Relaxed structures from a DFT study of the 180° domain wall on (21-30) in wurtzite Al0.917Ga0.083N

They can include metastable forms and reference structures, such as a clean host or a free molecule. Learned potentials proposed many of the starting structures, and made any amorphous part.

The alloy with the wall at one place (Al99Ga9N108), relaxed in r2SCAN+rVV10:
216
Lattice="9.9859 0 0 0 8.226 0 0.0016 2.9329 27.5551" pbc="T T T"
N 2.665 0.241 0.377
N 7.654 0.246 0.372
Al 4.577 0.256 0.379
Al 9.569 0.252 0.379
Al 2.091 1.971 0.726
N 5.157 1.987 0.717
Al 7.073 1.977 0.715
N 0.179 1.964 0.751
N 2.662 5.537 1.407
Al 4.588 5.541 1.412
N 7.584 5.534 1.398
Ga 9.577 5.544 1.43
N 0.197 7.334 1.726
Al 2.081 7.289 1.707
N 5.161 7.299 1.716
Al 7.048 7.295 1.697
N 2.679 2.59 2.397
Al 4.568 2.589 2.39
N 7.663 2.596 2.388
Al 9.557 2.582 2.404
Al 2.086 4.348 2.731
N 5.158 4.346 2.741
Al 7.05 4.345 2.729
N 0.197 4.316 2.77
N 2.661 7.883 3.41
Al 4.556 7.888 3.41
N 7.676 7.906 3.373
Al 9.57 7.889 3.421
N 5.167 1.415 3.749
Al 7.066 1.421 3.748
N 0.173 1.419 3.764
Al 2.073 1.417 3.75
N 2.661 4.936 4.433
Al 4.556 4.931 4.434
N 7.677 4.893 4.421
Al 9.571 4.932 4.445
N 0.168 6.7 4.768
Al 2.075 6.702 4.764
N 5.107 6.701 4.764
Ga 7.06 6.701 4.763
N 2.67 2.003 5.439
Al 4.571 2 5.443
N 7.66 1.996 5.446
Al 9.562 2.002 5.453
N 0.173 3.76 5.798
Al 2.073 3.76 5.785
N 5.165 3.762 5.784
Al 7.066 3.755 5.789
N 2.657 7.292 6.464
Al 4.557 7.292 6.467
N 7.678 7.302 6.503
Al 9.573 7.29 6.47
N 0.172 0.828 6.807
Al 2.072 0.83 6.789
N 5.166 0.823 6.795
Al 7.064 0.829 6.804
N 2.668 4.352 7.475
Al 4.569 4.351 7.476
N 7.661 4.351 7.48
Al 9.563 4.351 7.486
N 0.172 6.111 7.825
Al 2.071 6.108 7.812
N 5.165 6.112 7.811
Al 7.064 6.11 7.823
N 2.685 1.444 8.455
Al 4.58 1.417 8.49
N 7.651 1.42 8.497
Al 9.549 1.419 8.494
N 0.17 3.175 8.84
Al 2.072 3.183 8.83
N 5.165 3.181 8.831
Al 7.064 3.181 8.839
N 2.682 6.658 9.505
Al 4.579 6.695 9.511
N 7.651 6.695 9.518
Al 9.549 6.692 9.516
Ga 2.063 8.465 9.838
N 5.163 8.458 9.842
Al 7.064 8.462 9.85
N 0.111 8.462 9.854
N 2.663 3.757 10.53
Al 4.567 3.764 10.525
N 7.664 3.766 10.533
Al 9.562 3.763 10.535
N 0.168 5.527 10.873
Al 2.068 5.514 10.865
N 5.163 5.523 10.87
Al 7.06 5.522 10.871
Al 4.587 9.05 11.54
N 7.643 9.049 11.549
N 2.698 9.09 11.55
Al 9.535 9.055 11.551
N 5.181 2.58 11.849
N 0.157 2.583 11.891
Al 2.055 2.592 11.881
Al 7.069 2.588 11.884
N 2.683 6.072 12.559
Al 4.574 6.115 12.569
N 7.655 6.114 12.564
Al 9.543 6.108 12.569
N 0.116 7.873 12.909
Ga 2.059 7.872 12.908
N 5.166 7.874 12.902
Al 7.059 7.872 12.911
N 2.611 3.173 13.587
Ga 4.554 3.18 13.594
N 7.662 3.171 13.587
Al 9.552 3.177 13.597
N 0.137 4.933 13.902
Al 2.057 4.923 13.891
Al 7.086 4.927 13.897
N 5.172 4.968 13.91
N 2.689 8.52 14.597
Al 4.595 8.485 14.585
N 7.646 8.474 14.585
Al 9.555 8.491 14.592
N 0.15 1.997 14.935
Al 2.064 1.996 14.933
Al 7.081 1.985 14.925
N 5.176 1.976 14.955
Al 0.241 5.535 15.689
N 2.154 5.482 15.679
Al 5.275 5.535 15.695
N 7.191 5.52 15.685
Ga 2.751 7.25 16.046
N 4.735 7.274 16.02
Al 7.745 7.26 16.021
N 9.667 7.274 16.029
Al 0.252 2.597 16.721
N 2.175 2.591 16.715
Al 5.262 2.597 16.722
N 7.185 2.595 16.706
Al 2.773 4.333 17.015
N 4.662 4.348 17.016
Al 7.77 4.338 17.012
N 9.656 4.349 17.028
Al 0.273 7.883 17.699
Al 5.268 7.884 17.701
N 7.153 7.909 17.675
N 2.159 7.895 17.755
Al 2.77 9.648 18.046
N 4.663 9.639 18.047
Al 7.764 9.647 18.035
N 9.656 9.635 18.046
Al 0.286 4.933 18.72
N 2.185 4.935 18.717
Al 5.254 4.936 18.72
N 7.147 4.895 18.707
Al 2.769 6.696 19.075
N 4.672 6.702 19.058
Ga 7.767 6.696 19.061
N 9.716 6.697 19.061
Al 0.271 10.223 19.739
N 2.17 10.227 19.744
Al 5.264 10.223 19.742
N 7.165 10.219 19.733
Al 2.766 3.76 20.078
N 4.667 3.759 20.075
Al 7.758 3.752 20.071
N 9.662 3.76 20.07
Al 0.282 7.289 20.759
N 2.18 7.287 20.768
Al 5.252 7.288 20.759
N 7.148 7.302 20.796
N 9.663 9.047 21.092
Al 2.767 9.052 21.095
N 4.663 9.051 21.093
Al 7.76 9.055 21.09
Al 0.268 4.348 21.766
N 2.169 4.349 21.771
Al 5.262 4.349 21.769
N 7.166 4.35 21.762
Al 2.767 6.106 22.115
N 4.662 6.106 22.108
Al 7.76 6.105 22.11
N 9.662 6.111 22.103
Al 0.281 9.64 22.78
N 2.18 9.639 22.791
Al 5.251 9.64 22.789
N 7.147 9.668 22.759
Al 2.768 3.177 23.124
N 4.665 3.178 23.125
Al 7.76 3.182 23.119
N 9.661 3.169 23.117
Al 0.282 6.693 23.792
N 2.18 6.691 23.812
Al 5.252 6.695 23.802
N 7.144 6.655 23.798
Al 2.767 8.456 24.145
N 4.668 8.459 24.146
Ga 7.768 8.457 24.141
N 9.721 8.46 24.14
Al 0.272 3.751 24.814
N 2.166 3.763 24.821
Al 5.264 3.756 24.824
N 7.158 3.756 24.817
N 9.638 5.5 25.108
Al 2.78 5.515 25.168
N 4.669 5.515 25.16
Al 7.749 5.511 25.163
N 2.176 9.047 25.848
Al 0.29 9.069 25.841
Al 5.255 9.058 25.849
N 7.134 9.067 25.875
Al 2.758 10.803 26.149
Al 7.748 10.805 26.146
N 9.673 10.808 26.15
N 4.675 10.807 26.152
Ga 0.248 6.136 26.822
Al 5.249 6.137 26.835
N 7.168 6.124 26.832
N 2.235 6.118 26.85
N 9.631 7.904 27.14
Al 2.772 7.863 27.181
N 4.683 7.874 27.183
Al 7.725 7.863 27.176
